Relaxed point defects in FeCo3B4 (Pm)

Each is one defect in a periodic cell, named by the atoms that it adds and removes. Nearby atoms may have rearranged, and its site needn't be the most stable one. Unless it was free, the lattice is the bulk crystal's, which may come from another functional.

Sn in place of one B atom (B47Co36Fe12Sn, net moment 12.6 μB), relaxed in r2SCAN:
96
Lattice="-7.7928 0 -5.1542 7.8948 0 -5.2442 -0.051 -9.0355 5.1992" pbc="T T T"
B 0.023 -1.524 -8.891
Co 1.033 -2.98 -7.808
Co -0.912 -4.508 -7.06
Co -0.967 -1.556 -7.038
Co 3.034 -1.678 -6.904
B 1.054 -4.505 -6.359
B -2.855 -1.523 -6.335
B 1.047 -1.535 -6.265
B -1.895 -3.028 -5.955
B 1.994 -3.047 -5.91
Fe 0.084 -9.034 -5.16
Fe 0.027 -5.987 -5.227
Fe -3.837 -3.058 -5.209
Fe 4.005 -3.06 -5.179
Fe 0.067 -3.037 -5.188
Co 1.932 -7.282 -4.609
Co -5.912 -1.75 -4.564
Co 1.992 -4.57 -4.467
Co -1.898 -1.522 -4.469
Co 5.909 -1.519 -4.486
Co -1.935 -7.513 -4.441
Co -1.906 -4.517 -4.43
Co 2.007 -1.509 -4.439
B -0.028 -7.508 -3.692
B -3.903 -4.518 -3.658
B 0.019 -4.531 -3.684
B 3.941 -4.515 -3.702
B -3.734 -1.648 -3.713
B 0.027 -1.512 -3.691
B 3.936 -1.515 -3.704
B -1.052 -9.034 -3.356
B 2.953 -3.028 -3.356
B 6.866 -3.017 -3.379
Sn 2.718 -9.034 -3.315
B -4.891 -6.004 -3.311
B -0.978 -6.016 -3.334
B 2.989 -6.025 -3.341
B -4.855 -3.008 -3.296
B -0.949 -3.022 -3.337
Co 0.998 -3.031 -2.651
Co -2.941 -9.034 -2.615
Co 0.982 -6.053 -2.608
Co -2.944 -6.003 -2.596
Co 4.962 -5.989 -2.643
Co -2.882 -3.043 -2.598
Co 4.9 -3.029 -2.641
Co 0.682 -9.034 -2.405
Co 2.953 -4.559 -1.882
Co -0.963 -4.525 -1.861
Co -0.939 -1.517 -1.858
Co 2.945 -1.505 -1.886
Co -4.899 -7.528 -1.841
Co -1.018 -7.477 -1.839
Co -4.891 -4.474 -1.837
Co 2.983 -7.355 -1.704
B -6.843 -7.521 -1.16
B 4.973 -7.52 -1.153
B 1.003 -4.527 -1.16
B 4.956 -4.52 -1.156
B 1.001 -1.511 -1.205
B -2.906 -7.51 -1.135
B 0.996 -7.498 -1.065
B -2.888 -4.513 -1.111
B -2.871 -1.512 -1.108
B 1.984 -3.06 -0.872
B -1.927 -9.034 -0.779
B 5.918 -9.034 -0.78
B -5.86 -5.973 -0.827
B -1.946 -6.004 -0.756
B 5.887 -6.013 -0.798
B -1.957 -3.02 -0.753
B -5.885 -9.034 -0.723
B 1.985 -9.034 -0.73
B 1.942 -5.985 -0.711
Fe -3.847 -9.034 -0.091
Fe 0.012 -9.034 0.009
Fe 3.945 -9.034 -0.03
Fe -3.888 -5.975 -0.01
Fe 0.016 -5.995 0.011
Fe 3.954 -5.973 0.021
Fe -0.024 -3.046 -0.028
Co -1.949 -7.511 0.731
Co 1.941 -4.463 0.732
Co 1.956 -7.524 0.76
Co -1.957 -4.515 0.769
B -0.024 -7.521 1.508
B 3.885 -7.517 1.496
B -3.785 -7.384 1.486
B -0.032 -4.501 1.515
B 2.907 -9.034 1.835
B -0.986 -9.034 1.859
B -1 -6.01 1.863
Co 0.947 -6.001 2.548
Co -2.858 -9.034 2.618
Co 0.95 -9.034 2.572
Co -0.99 -7.515 3.341

As in place of one Fe atom (AsB48Co36Fe11, net moment 8.8 μB), relaxed in r2SCAN:
96
Lattice="-7.7928 0 -5.1542 7.8948 0 -5.2442 -0.051 -9.0355 5.1992" pbc="T T T"
B 0.056 -1.543 -8.778
Co 1.06 -3.016 -7.821
Co -0.92 -4.516 -7.061
Co 3.004 -1.501 -7.09
Co -0.916 -1.532 -7
B 1.076 -4.51 -6.335
B -2.851 -1.511 -6.299
B 1.083 -1.517 -6.304
B 2.03 -3.014 -5.971
B -1.912 -3.021 -5.941
Fe 0.066 -5.98 -5.188
Fe -3.871 -2.994 -5.173
Fe 0.068 -3.032 -5.194
Fe 4.002 -3.004 -5.225
Co -1.888 -7.578 -4.471
Co 1.897 -7.631 -4.503
Co 2.016 -4.515 -4.461
Co 2.006 -1.523 -4.451
Co 5.956 -1.455 -4.516
Co -5.947 -1.401 -4.458
Co -1.932 -4.505 -4.433
Co -1.919 -1.517 -4.435
B -3.901 -4.509 -3.665
B 0.013 -4.521 -3.689
B 3.943 -4.523 -3.711
B -3.929 -1.502 -3.681
B 0.018 -1.511 -3.695
B 3.949 -1.505 -3.719
B 0.004 -7.49 -3.579
B 2.944 -6.031 -3.368
B 2.971 -3.023 -3.367
B 6.867 -3.021 -3.387
B -4.872 -6.009 -3.322
B -0.977 -6.012 -3.342
B -4.899 -3.002 -3.322
B -0.963 -3.011 -3.331
B -0.984 -9.034 -3.172
Co 4.916 -6.038 -2.651
Co -2.921 -9.034 -2.574
Co -2.92 -6.025 -2.603
Co 1.009 -6.017 -2.622
Co -2.928 -2.995 -2.605
Co 0.992 -3.027 -2.628
Co 4.924 -3.007 -2.648
Co 0.985 -9.034 -2.532
Co -4.863 -7.496 -1.854
Co 2.953 -7.532 -1.89
Co -0.971 -4.517 -1.862
Co 2.965 -4.521 -1.875
Co 2.981 -1.537 -1.899
Co -0.967 -7.5 -1.801
Co -4.879 -4.511 -1.83
Co -0.931 -1.455 -1.819
B -6.766 -7.469 -1.175
B 4.906 -7.502 -1.181
B 4.947 -4.522 -1.161
B 1.078 -1.563 -1.22
B -2.902 -7.521 -1.1
B 1.032 -7.515 -1.105
B -2.897 -4.511 -1.116
B 1.025 -4.523 -1.136
B -2.938 -1.531 -1.136
B -5.733 -9.034 -0.86
B 5.691 -9.034 -0.889
B 1.979 -6.019 -0.772
B 5.9 -6.021 -0.797
B -1.944 -3.012 -0.752
B 1.966 -3.03 -0.759
B -1.947 -9.034 -0.733
B 1.97 -9.034 -0.726
B -5.878 -6.003 -0.714
B -1.963 -6.012 -0.741
As 7.736 -9.034 -0.103
Fe -3.904 -9.034 0.018
Fe 0.02 -9.034 0.011
Fe 3.903 -9.034 -0.011
Fe -3.922 -6.038 0.026
Fe 0.017 -6.001 0.006
Fe 3.951 -6.028 -0.025
Fe 0.015 -3.052 0.011
Co 1.955 -7.51 0.749
Co 1.965 -4.518 0.738
Co -1.97 -7.516 0.765
Co -1.983 -4.528 0.766
B -3.98 -7.531 1.518
B -0.033 -7.521 1.504
B 3.898 -7.528 1.48
B -0.038 -4.511 1.51
B -1.014 -9.034 1.828
B 2.923 -9.034 1.834
B -4.962 -9.034 1.896
B -1.014 -6.022 1.868
Co -2.997 -9.034 2.539
Co 0.97 -9.034 2.552
Co 0.941 -6.006 2.571
Co -0.982 -7.578 3.38

As in place of one Co atom (AsB48Co35Fe12, net moment 10.9 μB), relaxed in r2SCAN:
96
Lattice="-7.7928 0 -5.1542 7.8948 0 -5.2442 -0.051 -9.0355 5.1992" pbc="T T T"
B 0.071 -1.502 -8.886
B -0.951 -0.025 -8.521
Co 1.043 -3.005 -7.824
Co -0.906 -4.515 -7.054
Co -0.92 -1.491 -7.054
Co 3.005 -1.52 -7.071
B 1.054 -4.507 -6.34
B -2.863 -1.506 -6.307
B 1.071 -1.508 -6.337
B 2.013 -3.016 -5.974
B -5.832 -0.034 -6.045
B 2.016 -0.008 -5.963
B 5.944 -0.005 -5.987
B -1.902 -3.006 -5.949
B -1.93 -0.001 -5.937
Fe 0.081 -8.978 -5.186
Fe 0.081 -6.082 -5.186
Fe -3.856 -3.021 -5.179
Fe 0.06 -3.001 -5.204
Fe 3.987 -3.003 -5.224
Fe 0.062 -0.017 -5.208
Fe 3.99 -0.023 -5.23
Co -1.97 -7.53 -4.458
Co 1.998 -4.515 -4.474
Co 2.002 -1.52 -4.469
Co 5.933 -1.508 -4.481
As 1.875 -7.53 -4.358
Co -1.911 -4.516 -4.436
Co -5.846 -1.508 -4.429
Co -1.941 -1.501 -4.443
B -3.903 -4.514 -3.666
B 0.02 -4.521 -3.687
B 3.948 -4.493 -3.723
B -3.896 -1.531 -3.678
B 0.009 -1.52 -3.7
B 3.94 -1.51 -3.711
B -0.198 -7.53 -3.59
B 2.959 -3.009 -3.36
B 6.88 -3.006 -3.377
B -0.963 -0.012 -3.351
B 2.961 -0.012 -3.386
B -4.882 -6.011 -3.341
B -1.002 -5.998 -3.322
B 3.038 -5.958 -3.268
B -4.885 -3.015 -3.315
B -0.964 -3.018 -3.332
B -4.806 -0.065 -3.223
Co 1.019 -8.991 -2.65
Co 1.019 -6.068 -2.65
Co 0.988 -0.025 -2.675
Co -2.941 -9.031 -2.591
Co -2.941 -6.029 -2.591
Co 4.944 -5.997 -2.619
Co -2.923 -3.017 -2.598
Co 0.992 -3.019 -2.625
Co 4.921 -3.006 -2.643
Co -2.899 -0.026 -2.574
Co -4.906 -7.53 -1.903
Co -0.971 -4.533 -1.855
Co 2.954 -4.503 -1.872
Co -0.957 -1.509 -1.854
Co 2.961 -1.517 -1.875
Co -0.996 -7.53 -1.783
Co 2.978 -7.53 -1.845
Co -4.883 -4.506 -1.831
B -6.861 -7.53 -1.251
B 4.952 -7.53 -1.158
B -2.943 -7.53 -1.109
B 1.016 -7.53 -1.1
B -2.914 -4.518 -1.108
B 1.02 -4.515 -1.138
B 4.956 -4.504 -1.149
B -2.887 -1.52 -1.104
B 1.003 -1.517 -1.141
B -5.883 -5.99 -0.846
B 1.965 -6.016 -0.764
B 5.893 -6.018 -0.787
B -1.953 -3.018 -0.75
B 1.962 -3.008 -0.774
B -1.981 -6.023 -0.738
Fe -3.973 -8.975 0.042
Fe -3.973 -6.084 0.042
Fe 0.011 -6.006 -0.009
Fe 3.939 -6.001 -0.03
Fe 0.009 -3.023 -0.005
Co 1.953 -7.53 0.727
Co 1.951 -4.504 0.73
Co -1.97 -7.53 0.754
Co -1.992 -4.522 0.756
B 3.889 -7.53 1.449
B -0.028 -7.53 1.491
B -0.042 -4.504 1.499
B -3.812 -7.53 1.633
B -1.014 -6.012 1.848
Co 0.937 -5.999 2.524
Co -1.019 -7.53 3.313

As in place of one B atom (AsB47Co36Fe12, net moment 11.6 μB), relaxed in r2SCAN:
96
Lattice="-7.7928 0 -5.1542 7.8948 0 -5.2442 -0.051 -9.0355 5.1992" pbc="T T T"
Fe 0.115 0 -10.383
B 0.035 -1.522 -8.893
B -0.959 0 -8.544
As 2.9 0 -8.535
Co 1.036 -2.999 -7.813
Co -2.888 0 -7.807
Co 0.913 0 -7.727
Co -0.915 -4.512 -7.056
Co 3.018 -1.596 -6.981
Co -0.939 -1.519 -7.046
B 1.061 -4.512 -6.348
B -2.855 -1.516 -6.332
B 1.053 -1.523 -6.294
B -1.9 -3.019 -5.959
B -5.852 0 -5.955
B -1.896 0 -5.966
B 5.954 0 -5.974
B 2.003 -3.033 -5.942
B 2.019 0 -5.916
Fe -3.835 0 -5.255
Fe 0.045 -6.007 -5.213
Fe -3.854 -3.045 -5.204
Fe 0.06 -3.023 -5.197
Fe 3.992 -3.037 -5.204
Fe 0.058 0 -5.202
Fe 3.989 0 -5.217
Co 1.953 -7.408 -4.541
Co 1.991 -4.535 -4.464
Co -5.891 -1.628 -4.496
Co -1.919 -1.517 -4.458
Co 5.913 -1.516 -4.48
Co -1.931 -7.52 -4.436
Co -1.915 -4.52 -4.436
Co 1.998 -1.511 -4.447
B -0.016 -7.513 -3.693
B -3.908 -4.526 -3.663
B 0.015 -4.524 -3.686
B 3.936 -4.509 -3.708
B -3.792 -1.634 -3.705
B 0.015 -1.511 -3.691
B 3.933 -1.511 -3.705
B 2.969 -6.007 -3.352
B 2.952 -3.018 -3.356
B 6.872 -3.017 -3.376
B 2.953 0 -3.36
B -4.892 -6.017 -3.311
B -0.972 -6.019 -3.331
B -4.875 -3.029 -3.307
B -0.96 -3.02 -3.335
B -0.956 0 -3.343
Co -2.936 -6.018 -2.601
Co 0.985 -6.036 -2.614
Co 4.941 -5.996 -2.638
Co -2.903 -3.04 -2.593
Co 0.99 -3.021 -2.637
Co 4.907 -3.018 -2.646
Co -2.862 0 -2.571
Co 0.988 0 -2.639
Co -0.966 -4.523 -1.857
Co 2.95 -4.534 -1.881
Co -0.958 -1.511 -1.859
Co 2.942 -1.508 -1.884
Co -4.902 -7.528 -1.839
Co -0.99 -7.516 -1.847
Co 2.967 -7.439 -1.782
Co -4.894 -4.502 -1.836
B 4.95 -4.517 -1.159
B 1 -1.512 -1.177
B -6.844 -7.524 -1.132
B -2.906 -7.52 -1.133
B 1.002 -7.513 -1.095
B 4.962 -7.52 -1.145
B -2.894 -4.519 -1.114
B 1.01 -4.523 -1.149
B -2.882 -1.516 -1.1
B -5.879 -5.999 -0.777
B -1.951 -6.017 -0.76
B 5.89 -6.016 -0.795
B 1.965 -3.037 -0.822
B 1.952 -6.003 -0.743
B -1.954 -3.02 -0.75
Fe -3.905 -5.991 -0.005
Fe 0.009 -6.013 0.002
Fe 3.941 -5.998 -0.004
Fe -0.006 -3.029 -0.014
Co -1.97 -7.518 0.741
Co 1.94 -4.501 0.735
Co 1.947 -7.524 0.752
Co -1.966 -4.515 0.763
B -0.036 -7.525 1.508
B 3.882 -7.524 1.494
B -3.843 -7.401 1.494
B -0.036 -4.511 1.513
B -1.011 -6.016 1.865
Co 0.939 -6.014 2.562
Co -1.009 -7.524 3.34

In in place of one Fe atom (B48Co36Fe11In, net moment 9.1 μB), relaxed in r2SCAN:
96
Lattice="-7.7928 0 -5.1542 7.8948 0 -5.2442 -0.051 -9.0355 5.1992" pbc="T T T"
B 0.04 -1.576 -8.74
B -0.976 0 -8.343
Co 1.052 -3.033 -7.819
Co -2.889 0 -7.762
Co 1.017 0 -7.798
Co -0.922 -4.527 -7.053
Co 2.989 -1.499 -7.101
Co -0.925 -1.536 -6.981
B 1.072 -4.517 -6.333
B -2.855 -1.518 -6.292
B 1.074 -1.518 -6.314
B 5.722 0 -6.09
B 2.023 -3.016 -5.973
B -5.653 0 -6.043
B 2.004 0 -5.953
B -1.911 -3.03 -5.939
B -1.897 0 -5.929
Fe 0.067 -6.014 -5.192
Fe -3.862 -3.013 -5.177
Fe 0.068 -3.038 -5.196
Fe 3.985 -3.01 -5.229
Fe -3.842 0 -5.183
Fe 0.068 0 -5.191
Fe 3.935 0 -5.216
Co 1.973 -7.567 -4.475
Co 2.01 -4.521 -4.462
Co 1.996 -1.518 -4.458
Co 5.908 -1.477 -4.479
Co -1.936 -7.558 -4.434
Co -1.931 -4.519 -4.437
Co -5.871 -1.469 -4.43
Co -1.914 -1.52 -4.438
B -3.903 -4.515 -3.667
B 0.007 -4.525 -3.694
B 3.94 -4.52 -3.712
B -3.911 -1.507 -3.681
B 0.023 -1.514 -3.7
B 3.938 -1.508 -3.722
B -0.011 -7.459 -3.541
B 2.953 -6.019 -3.362
B 2.966 -3.025 -3.374
B 6.854 -3.031 -3.376
B -0.957 0 -3.356
B 2.962 0 -3.361
B -4.878 -6.011 -3.329
B -0.99 -6.005 -3.331
B -4.891 -3.016 -3.317
B -0.966 -3.021 -3.345
B -4.906 0 -3.323
Co 4.905 -6.026 -2.652
Co -2.95 0 -2.667
Co -2.926 -6.018 -2.597
Co 1.001 -6.003 -2.62
Co -2.938 -3.009 -2.607
Co 0.997 -3.038 -2.642
Co 4.917 -3.017 -2.642
Co 1.018 0 -2.62
Co -4.853 -7.493 -1.859
Co 2.938 -7.537 -1.901
Co -0.973 -4.509 -1.854
Co 2.96 -4.523 -1.877
Co -0.973 -1.515 -1.884
Co 2.991 -1.542 -1.904
Co -0.976 -7.499 -1.781
Co -4.883 -4.512 -1.832
B 4.901 -7.504 -1.181
B -6.735 -7.438 -1.193
B 4.942 -4.527 -1.16
B 1.109 -1.598 -1.238
B -2.906 -7.517 -1.093
B 1.023 -7.517 -1.115
B -2.902 -4.508 -1.115
B 1.021 -4.519 -1.134
B -2.943 -1.531 -1.136
B 1.972 -6.02 -0.773
B 5.889 -6.03 -0.79
B 1.979 -3.042 -0.766
B -5.865 -5.993 -0.722
B -1.962 -6.005 -0.74
B -1.955 -3.005 -0.745
In -0.058 0 -0.062
Fe -3.913 -6.022 0.022
Fe 0.017 -5.998 0.003
Fe 3.934 -6.025 -0.03
Fe 0.016 -3.022 0.007
Co 1.945 -7.518 0.742
Co 1.959 -4.515 0.737
Co -1.965 -7.515 0.761
Co -1.982 -4.517 0.763
B -3.962 -7.529 1.518
B -0.028 -7.521 1.499
B 3.887 -7.527 1.477
B -0.044 -4.51 1.505
B -1.017 -6.015 1.855
Co 0.946 -5.997 2.557
Co -1.024 -7.521 3.315

In in place of one Co atom (B48Co35Fe12In, net moment 10.7 μB), relaxed in r2SCAN:
96
Lattice="-7.7928 0 -5.1542 7.8948 0 -5.2442 -0.051 -9.0355 5.1992" pbc="T T T"
B 0.065 -1.489 -8.891
B -0.95 -0.019 -8.515
Co 1.046 -2.991 -7.833
Co 1.038 -0.006 -7.782
Co -0.909 -4.501 -7.068
Co -0.924 -1.502 -7.049
Co 3.015 -1.538 -7.05
B 1.044 -4.498 -6.353
B -2.851 -1.509 -6.31
B 1.072 -1.517 -6.324
B -5.844 -0.065 -6.083
B 2.009 -3.024 -5.964
B 2.027 -0.009 -5.958
B 5.935 -0.006 -5.986
B -1.898 -3.006 -5.948
B -1.911 -0.002 -5.939
Fe 0.028 -6.056 -5.222
Fe -3.857 -2.998 -5.173
Fe 0.067 -3.02 -5.202
Fe 3.987 -3.022 -5.217
Fe 0.073 -0.013 -5.208
Fe 3.985 -0.014 -5.222
Co -1.978 -7.528 -4.451
Co 1.997 -4.561 -4.472
Co 2.005 -1.522 -4.467
Co 5.922 -1.508 -4.476
In 1.949 -7.529 -4.395
Co -1.922 -4.513 -4.431
Co -5.847 -1.459 -4.427
Co -1.919 -1.516 -4.44
B -3.904 -4.511 -3.665
B 0.015 -4.532 -3.692
B 3.959 -4.484 -3.712
B -3.885 -1.536 -3.667
B 0.017 -1.528 -3.706
B 3.94 -1.51 -3.71
B -0.198 -7.528 -3.595
B 2.956 -3.016 -3.366
B 6.881 -2.997 -3.378
B -0.959 -0.017 -3.362
B 2.961 -0.009 -3.376
B -4.883 -6.011 -3.331
B -1.001 -6.001 -3.316
B -4.888 -3.005 -3.321
B -0.963 -3.024 -3.333
B 3.071 -5.922 -3.223
B -4.773 -0.099 -3.178
Co 0.986 -0.025 -2.696
Co -2.946 -9.028 -2.582
Co -2.946 -6.029 -2.582
Co 0.987 -6.015 -2.583
Co 4.962 -5.983 -2.615
Co -2.923 -3.02 -2.596
Co 0.995 -3.03 -2.634
Co 4.921 -3.001 -2.641
Co -2.882 -0.038 -2.57
Co 2.991 -7.528 -1.871
Co 2.964 -4.483 -1.85
Co -0.96 -1.52 -1.869
Co 2.96 -1.529 -1.882
Co -4.914 -7.528 -1.843
Co -0.993 -7.528 -1.782
Co -4.884 -4.492 -1.837
Co -0.975 -4.519 -1.85
B -6.903 -7.528 -1.287
B 4.951 -7.528 -1.159
B 0.993 -1.523 -1.154
B -2.929 -7.528 -1.094
B 1.029 -7.528 -1.118
B -2.903 -4.512 -1.11
B 1.021 -4.504 -1.125
B 4.956 -4.497 -1.14
B -2.888 -1.524 -1.095
B -5.895 -5.956 -0.884
B 1.976 -6.012 -0.759
B 5.884 -6.014 -0.787
B 1.958 -2.997 -0.765
B -1.962 -6.019 -0.739
B -1.949 -3.015 -0.749
Fe 7.82 -9 -0.067
Fe -3.919 -9.022 0.032
Fe -3.919 -6.035 0.032
Fe 0.022 -6.008 -0.009
Fe 3.934 -6.007 -0.023
Fe 0.016 -3.001 -0.003
Co 1.954 -7.528 0.728
Co 1.954 -4.499 0.732
Co -1.955 -7.529 0.753
Co -1.97 -4.505 0.76
B -0.021 -7.528 1.482
B 3.879 -7.528 1.474
B -0.034 -4.493 1.493
B -3.757 -7.528 1.633
B -1.01 -6.003 1.837
Co 0.935 -5.996 2.504
Co -1.033 -7.528 3.291

In in place of one B atom (B47Co36Fe12In, net moment 13.5 μB), relaxed in r2SCAN:
96
Lattice="-7.7928 0 -5.1542 7.8948 0 -5.2442 -0.051 -9.0355 5.1992" pbc="T T T"
Fe 0.136 0 -10.358
B 0.024 -1.522 -8.892
B -1.008 0 -8.559
In 2.742 0 -8.503
Co 1.029 -2.977 -7.81
Co -2.892 0 -7.818
Co 0.702 0 -7.59
Co -0.914 -4.507 -7.061
Co -0.975 -1.562 -7.039
Co 3.037 -1.694 -6.9
B 1.051 -4.506 -6.361
B -2.859 -1.524 -6.333
B 1.049 -1.534 -6.272
B -1.898 -3.03 -5.953
B -1.882 0 -5.979
B 2.046 0 -5.956
B 5.969 0 -5.987
B 1.991 -3.049 -5.908
B -5.83 0 -5.906
Fe -3.798 0 -5.281
Fe 0.022 -5.985 -5.229
Fe -3.838 -3.057 -5.205
Fe 4.003 -3.062 -5.177
Fe 0.066 -3.037 -5.188
Fe 0.059 0 -5.192
Fe 3.994 0 -5.236
Co 1.927 -7.274 -4.62
Co -5.917 -1.762 -4.575
Co 1.989 -4.577 -4.468
Co -1.9 -1.522 -4.467
Co 5.906 -1.521 -4.49
Co -1.938 -7.515 -4.445
Co -1.908 -4.519 -4.43
Co 2.005 -1.506 -4.443
B -0.027 -7.514 -3.693
B -3.906 -4.516 -3.657
B 0.016 -4.533 -3.683
B 3.938 -4.52 -3.702
B -3.741 -1.636 -3.704
B 0.025 -1.513 -3.691
B 3.934 -1.517 -3.705
B 2.95 -3.031 -3.357
B 6.862 -3.017 -3.382
B 2.957 0 -3.366
B -4.894 -6.005 -3.312
B -0.982 -6.019 -3.337
B 2.986 -6.037 -3.341
B -4.857 -2.999 -3.296
B -0.95 -3.024 -3.338
B -0.935 0 -3.338
Co 0.997 -3.033 -2.651
Co 0.978 -6.059 -2.61
Co -2.948 -6.003 -2.595
Co 4.961 -5.992 -2.648
Co -2.883 -3.044 -2.603
Co 4.896 -3.032 -2.64
Co -2.801 0 -2.596
Co 1.002 0 -2.624
Co 2.95 -4.564 -1.883
Co -0.965 -4.528 -1.862
Co -0.938 -1.521 -1.858
Co 2.944 -1.505 -1.886
Co -4.9 -7.53 -1.841
Co -1.026 -7.473 -1.84
Co -4.894 -4.471 -1.838
Co 2.986 -7.342 -1.7
B -6.844 -7.524 -1.163
B 4.97 -7.525 -1.161
B 1 -4.53 -1.162
B 4.953 -4.521 -1.156
B 1 -1.511 -1.208
B -2.91 -7.512 -1.134
B 0.998 -7.501 -1.073
B -2.89 -4.514 -1.111
B -2.874 -1.511 -1.116
B 1.987 -3.063 -0.875
B -5.857 -5.973 -0.83
B -1.949 -6.006 -0.754
B 5.883 -6.015 -0.801
B -1.961 -3.021 -0.756
B 1.94 -5.987 -0.708
Fe -3.889 -5.978 -0.006
Fe 0.015 -5.998 0.011
Fe 3.952 -5.973 0.022
Fe -0.029 -3.05 -0.03
Co -1.951 -7.513 0.732
Co 1.937 -4.459 0.732
Co 1.954 -7.53 0.756
Co -1.959 -4.516 0.769
B -0.026 -7.523 1.508
B 3.883 -7.519 1.494
B -3.792 -7.399 1.495
B -0.035 -4.502 1.516
B -1.001 -6.011 1.861
Co 0.946 -6.002 2.548
Co -0.989 -7.514 3.341

Li in place of one Fe atom (B48Co36Fe11Li, net moment 9.9 μB), relaxed in r2SCAN:
96
Lattice="-7.7928 0 -5.1542 7.8948 0 -5.2442 -0.051 -9.0355 5.1992" pbc="T T T"
B 0.061 -1.523 -8.852
Co 1.049 -3.015 -7.829
Co -0.918 -4.517 -7.057
Co 2.991 -1.5 -7.094
Co -0.917 -1.519 -7.036
B 1.073 -4.515 -6.334
B -2.847 -1.506 -6.312
B 1.068 -1.509 -6.328
B 2.024 -3.008 -5.976
B -1.906 -3.014 -5.948
Fe 0.072 -6.017 -5.193
Fe -3.866 -2.999 -5.178
Fe 0.064 -3.018 -5.197
Fe 3.995 -2.993 -5.225
Co -1.889 -7.585 -4.459
Co 1.952 -7.588 -4.475
Co 2.009 -4.509 -4.46
Co 1.996 -1.506 -4.452
Co 5.956 -1.447 -4.504
Co -1.927 -4.512 -4.433
Co -1.92 -1.508 -4.433
Co -5.891 -1.445 -4.431
B 0.01 -7.509 -3.652
B -3.903 -4.516 -3.663
B 0.014 -4.518 -3.689
B 3.941 -4.516 -3.708
B -3.914 -1.501 -3.674
B 0.014 -1.502 -3.672
B 3.944 -1.5 -3.713
B 2.953 -6.019 -3.361
B 2.964 -3.012 -3.36
B 6.871 -3.011 -3.392
B -0.954 -9.034 -3.312
B -4.88 -6.021 -3.315
B -0.973 -6.022 -3.346
B -4.89 -3.013 -3.316
B -0.965 -3.007 -3.327
Co -2.923 -9.034 -2.597
Co 0.971 -9.035 -2.634
Co -2.924 -6.025 -2.603
Co 0.997 -6.017 -2.629
Co 4.912 -6.03 -2.643
Co -2.931 -3.003 -2.598
Co 0.99 -3.015 -2.62
Co 4.92 -3.008 -2.648
Co 2.94 -7.533 -1.895
Co -0.969 -4.516 -1.858
Co 2.958 -4.516 -1.872
Co 2.966 -1.515 -1.89
Co -4.878 -7.518 -1.845
Co -0.968 -7.514 -1.836
Co -4.886 -4.516 -1.827
Co -0.957 -1.479 -1.826
B 4.933 -7.523 -1.171
B 4.948 -4.522 -1.157
B 1.043 -1.53 -1.154
B -6.801 -7.502 -1.109
B -2.898 -7.527 -1.112
B 1.018 -7.523 -1.129
B -2.896 -4.51 -1.112
B 1.022 -4.518 -1.135
B -2.911 -1.509 -1.126
B -5.841 -9.034 -0.756
B -1.947 -9.034 -0.753
B 1.955 -9.034 -0.764
B 5.813 -9.034 -0.837
B 1.973 -6.025 -0.776
B 5.904 -6.032 -0.789
B 1.965 -3.016 -0.763
B -5.878 -6.016 -0.718
B -1.957 -6.019 -0.749
B -1.939 -3 -0.744
Fe -3.905 -9.034 0.012
Fe 0.009 -9.034 0.007
Fe 3.912 -9.034 -0.03
Fe -3.917 -6.033 0.021
Fe 0.013 -6.015 0.002
Fe 3.944 -6.039 -0.026
Fe 0.022 -3.016 0.006
Co 1.945 -7.527 0.747
Co 1.958 -4.523 0.739
Co -1.971 -7.525 0.766
Co -1.978 -4.521 0.766
B -3.965 -7.531 1.525
B -0.037 -7.53 1.527
B 3.893 -7.533 1.486
B -0.037 -4.515 1.51
B 2.909 -9.034 1.847
B -4.954 -9.034 1.88
B -1.008 -9.034 1.876
B -1.016 -6.026 1.872
Co -2.993 -9.034 2.57
Co 0.951 -9.034 2.623
Co 0.94 -6.018 2.58
Co -1.008 -7.553 3.373
Li -0.076 -9.033 5.159
